Relaxed structures: Fm-3m Ni(100) on P21/m HfS3(001)

6 cells of Ni(100) on 2 of HfS3(001), with [011] along [100]; the film is strained by +3.9% and −2.4% in the plane and −0.8% along its normal. The learned potential PET-MAD placed the film on the substrate, for up to three pairs of terminations. DFT then relaxed up to 6 Å on each side of the interface, with the rest of the substrate held and the rest of the film rigid, and the same atoms of each slab alone.

The interface (Hf12Ni42S36), relaxed in r2SCAN+rVV10:
90
Lattice="0 5.0957 0 -7.1818 0 0 0 0 50.4" pbc="T T F"
S -6.282 4.937 7.445
S -2.692 4.937 7.445
S -6.289 1.917 7.455
S -2.698 1.917 7.455
Hf -4.49 0.877 9.004
Hf -0.899 0.877 9.004
S -4.49 3.425 9.904
S -0.899 3.425 9.904
S -6.285 0.874 10.852
S -2.694 0.874 10.852
Hf -6.284 3.424 11.749
Hf -2.693 3.424 11.749
S -4.489 2.38 13.295
S -0.898 2.38 13.295
S -4.489 4.452 13.31
S -0.898 4.452 13.31
S -6.284 1.025 16.352
S -2.693 1.025 16.352
S -6.284 3.098 16.368
S -2.693 3.098 16.368
Hf -4.489 2.054 17.913
Hf -0.898 2.054 17.913
S -4.489 4.603 18.814
S -0.898 4.603 18.814
S -6.284 2.053 19.766
S -2.693 2.053 19.766
Hf -6.284 4.602 20.668
Hf -2.693 4.602 20.668
S -4.489 0.535 22.229
S -0.898 0.535 22.229
S -4.489 3.558 22.213
S -0.898 3.558 22.213
S -6.284 2.203 25.271
S -2.693 2.203 25.271
S -6.284 4.276 25.286
S -2.693 4.276 25.286
Hf -4.489 3.232 26.832
Hf -0.898 3.232 26.832
S -4.488 0.686 27.723
S -0.897 0.686 27.756
S -6.253 3.233 28.665
S -2.723 3.233 28.666
Hf -6.237 0.686 29.608
Hf -2.737 0.687 29.608
S -0.896 1.943 30.905
S -0.896 4.525 30.904
S -4.488 1.954 31.174
S -4.487 4.514 31.172
Ni -5.68 0.685 32.599
Ni -3.295 0.686 32.599
Ni -0.896 0.686 32.654
Ni -5.682 3.234 32.729
Ni -3.292 3.234 32.729
Ni -0.896 3.234 32.695
Ni -6.875 1.951 34.402
Ni -4.487 1.95 34.448
Ni -2.1 1.951 34.402
Ni -6.875 4.516 34.403
Ni -4.487 4.516 34.448
Ni -2.1 4.516 34.403
Ni -5.688 0.686 36.125
Ni -3.287 0.686 36.125
Ni -0.896 0.686 36.107
Ni -5.687 3.233 36.131
Ni -3.288 3.233 36.131
Ni -0.896 3.233 36.118
Ni -6.881 1.96 37.839
Ni -4.487 1.96 37.839
Ni -2.093 1.96 37.839
Ni -6.881 4.507 37.839
Ni -4.487 4.507 37.839
Ni -2.093 4.507 37.839
Ni -5.684 0.686 39.56
Ni -3.29 0.686 39.56
Ni -0.896 0.686 39.56
Ni -5.684 3.233 39.56
Ni -3.29 3.233 39.56
Ni -0.896 3.233 39.56
Ni -6.881 1.96 41.28
Ni -4.487 1.96 41.28
Ni -2.093 1.96 41.28
Ni -6.881 4.507 41.28
Ni -4.487 4.507 41.28
Ni -2.093 4.507 41.28
Ni -5.684 0.686 43.001
Ni -3.29 0.686 43.001
Ni -0.896 0.686 43.001
Ni -5.684 3.233 43.001
Ni -3.29 3.233 43.001
Ni -0.896 3.233 43.001

The strained slab of Fm-3m Ni(100) alone (Ni42), relaxed in r2SCAN+rVV10:
42
Lattice="0 5.0957 0 -7.1818 0 0 0 0 24" pbc="T T F"
Ni -5.684 0.685 6.889
Ni -3.29 0.685 6.889
Ni -0.896 0.685 6.889
Ni -5.684 3.233 6.889
Ni -3.29 3.233 6.889
Ni -0.896 3.233 6.889
Ni -6.881 1.959 8.545
Ni -4.487 1.959 8.545
Ni -2.094 1.959 8.545
Ni -6.881 4.506 8.545
Ni -4.487 4.506 8.545
Ni -2.094 4.506 8.545
Ni -5.684 0.685 10.282
Ni -3.291 0.685 10.282
Ni -0.896 0.685 10.282
Ni -5.684 3.233 10.282
Ni -3.291 3.233 10.282
Ni -0.896 3.233 10.282
Ni -6.881 1.959 12
Ni -4.487 1.959 12
Ni -2.094 1.959 12
Ni -6.881 4.506 12
Ni -4.487 4.506 12
Ni -2.094 4.506 12
Ni -5.684 0.685 13.72
Ni -3.291 0.685 13.72
Ni -0.896 0.685 13.72
Ni -5.684 3.233 13.72
Ni -3.291 3.233 13.72
Ni -0.896 3.233 13.72
Ni -6.881 1.959 15.441
Ni -4.487 1.959 15.441
Ni -2.094 1.959 15.441
Ni -6.881 4.506 15.441
Ni -4.487 4.506 15.441
Ni -2.094 4.506 15.441
Ni -5.684 0.685 17.162
Ni -3.291 0.685 17.162
Ni -0.896 0.685 17.162
Ni -5.684 3.233 17.162
Ni -3.291 3.233 17.162
Ni -0.896 3.233 17.162
